Relaxed point defects in MgIrSi (Pnma)

Each is one defect in a periodic cell, named by the atoms that it adds and removes. Nearby atoms may have rearranged, and its site needn't be the most stable one. Unless it was free, the lattice is the bulk crystal's, which may come from another functional.

One Mg vacancy (Ir16Mg15Si16), relaxed in r2SCAN:
47
Lattice="-6.5847 0 6.9728 -6.5847 0 -6.9728 6.5847 -8.0312 0" pbc="T T T"
Si -1.956 -5.042 -6.081
Mg -3.216 -3.018 -4.68
Si -5.354 -0.894 -4.541
Ir -1.081 -5.029 -3.848
Ir -7.665 -0.994 -3.848
Ir -5.546 -2.955 -3.216
Ir 1.015 -7.027 -3.124
Si -1.352 -7.027 -2.57
Si -7.912 -3.01 -2.597
Si -1.327 -3.013 -2.597
Mg -3.43 -0.985 -2.38
Mg -3.392 -5.066 -2.311
Mg -9.977 -0.957 -2.311
Mg -0.092 -5.034 -1.195
Mg -6.677 -0.99 -1.195
Mg -6.676 -5.093 -1.126
Si -4.634 -2.996 -1
Si 1.951 -7.027 -0.902
Si -4.659 -7.027 -0.778
Ir 4.285 -7.027 -0.368
Ir -8.839 -3.031 -0.381
Ir -2.254 -2.993 -0.381
Ir -2.234 -7.027 -0.33
Ir -4.292 -4.955 0.311
Ir 2.228 -4.997 0.331
Ir -10.876 -1.069 0.311
Ir -4.357 -1.026 0.331
Si -1.947 -5 0.906
Si -8.532 -1.023 0.906
Si -1.956 -0.981 0.891
Mg -6.5 -3.004 1.131
Mg 0.084 -3.02 1.131
Mg 0.077 -7.027 1.201
Mg -3.287 -7.027 2.238
Mg 3.365 -7.027 2.291
Mg -3.216 -3.005 2.293
Si -5.354 -5.13 2.432
Si 1.323 -5.019 2.579
Si -5.261 -1.005 2.579
Ir -1.047 -5.018 3.138
Ir -7.631 -1.006 3.138
Ir -5.546 -3.069 3.756
Ir 1.034 -7.027 3.881
Si -1.363 -7.027 4.394
Mg -3.43 -5.038 4.593
Mg -6.676 -0.93 5.847
Si -4.634 -3.027 5.973
